Relaxed surfaces of ErRhIn5 (P4/mmm)

Miller indices refer to the conventional cell with roughly a = 4.6 Å, c = 7.4 Å. A slab's termination, or an adsorbate's site, needn't be the most stable one. Unless it was free, the lattice is the bulk crystal's, which may come from another functional.

A (001) slab (1 Er, 5 In and 1 Rh atoms), relaxed in RPBE with the first 4 atoms held:
7
Lattice="4.7188 0 0 0 4.7188 0 0 0 20.5641" pbc="T T F"
In 2.359 2.359 6.219
Er 0 0 6.552
In 2.359 0 8.657
In 0 2.359 8.657
Rh 0 0 10.16
In 2.359 0 11.707
In 0 2.359 11.707

A (001) slab with H added as an adsorbate (2 Er, 1 H, 10 In and 2 Rh atoms), relaxed in RPBE with the first 8 atoms held:
15
Lattice="4.7188 4.7188 0 -4.7188 4.7188 0 0 0 20.5641" pbc="T T F"
In -2.359 2.359 6.219
In 2.359 2.359 6.219
Er 0 0 6.552
Er 0 4.719 6.552
In 0 2.359 8.657
In -2.359 4.719 8.657
In 2.359 4.719 8.657
In 0 7.078 8.657
Rh 0 4.719 10.148
Rh 0.001 0.002 10.395
In 0.852 2.453 11.584
In -2.267 3.867 11.583
In 2.268 5.573 11.582
In -0.854 6.987 11.582
H 4.716 4.718 12.003

A (001) slab with H added as an adsorbate (2 Er, 1 H, 10 In and 2 Rh atoms), relaxed in RPBE with the first 8 atoms held:
15
Lattice="4.7188 4.7188 0 -4.7188 4.7188 0 0 0 20.5641" pbc="T T F"
In -2.359 2.359 6.219
In 2.359 2.359 6.219
Er 0 0 6.552
Er 0 4.719 6.552
In 0 2.359 8.657
In -2.359 4.719 8.657
In 2.359 4.719 8.657
In 0 7.078 8.657
Rh -0.003 0.005 10.245
Rh 0.003 4.724 10.245
In 0.776 2.37 11.6
In -2.359 4.159 11.603
In 2.359 5.332 11.591
In -0.776 7.089 11.6
H -2.359 2.379 12.568

A (001) slab with CH3 added as an adsorbate (1 C, 2 Er, 3 H, 10 In and 2 Rh atoms), relaxed in RPBE with the first 8 atoms held:
18
Lattice="4.7188 4.7188 0 -4.7188 4.7188 0 0 0 20.5641" pbc="T T F"
In -2.359 2.359 6.219
In 2.359 2.359 6.219
Er 0 0 6.552
Er 0 4.719 6.552
In 0 2.359 8.657
In -2.359 4.719 8.657
In 2.359 4.719 8.657
In 0 7.078 8.657
Rh -0.016 4.706 10.203
Rh 4.696 4.731 10.201
In -0.745 7.076 11.549
In -2.434 3.981 11.563
In 2.287 5.459 11.572
In 0.385 2.362 11.809
C 0.622 2.373 14.042
H 1.609 2.763 14.326
H 0.513 1.345 14.409
H -0.159 3.01 14.48

A (001) slab with CH3 added as an adsorbate (1 C, 2 Er, 3 H, 10 In and 2 Rh atoms), relaxed in RPBE with the first 6 atoms held:
18
Lattice="4.7188 4.7188 0 -4.7188 4.7188 0 0 0 20.5641" pbc="T T F"
In 0 2.359 6.354
In -2.359 4.719 6.354
In 2.359 4.719 6.354
In 0 7.078 6.354
Rh 0 0 7.898
Rh 0 4.719 7.898
In 0 2.404 9.436
In -2.313 4.716 9.435
In 2.313 4.716 9.435
In 0 7.03 9.434
Er 0 9.432 11.461
In -2.354 7.075 11.775
In 2.354 7.075 11.775
Er 0 4.706 12.012
C 0 4.627 14.338
H 0 3.59 14.717
H -0.887 5.125 14.768
H 0.887 5.125 14.768

A (001) slab (2 Er, 10 In and 2 Rh atoms), relaxed in RPBE with the first 8 atoms held:
14
Lattice="4.7188 4.7188 0 -4.7188 4.7188 0 0 0 20.5641" pbc="T T F"
In -2.359 2.359 6.219
In 2.359 2.359 6.219
Er 0 0 6.552
Er 0 4.719 6.552
In 0 2.359 8.657
In -2.359 4.719 8.657
In 2.359 4.719 8.657
In 0 7.078 8.657
Rh -0.001 0.001 10.213
Rh -0.001 4.718 10.213
In 0.778 2.359 11.596
In -2.362 3.942 11.599
In 2.356 5.496 11.599
In -0.782 7.078 11.596

A (001) slab (2 Er, 10 In and 2 Rh atoms), relaxed in RPBE with the first 6 atoms held:
14
Lattice="4.7188 4.7188 0 -4.7188 4.7188 0 0 0 20.5641" pbc="T T F"
In 0 2.359 6.354
In -2.359 4.719 6.354
In 2.359 4.719 6.354
In 0 7.078 6.354
Rh 0 0 7.898
Rh 0 4.719 7.898
In 0 2.359 9.401
In -2.359 4.719 9.401
In 2.359 4.719 9.401
In 0 7.078 9.401
Er 0 0 11.502
Er 0 4.719 11.503
In -2.359 2.359 11.852
In 2.359 2.359 11.852
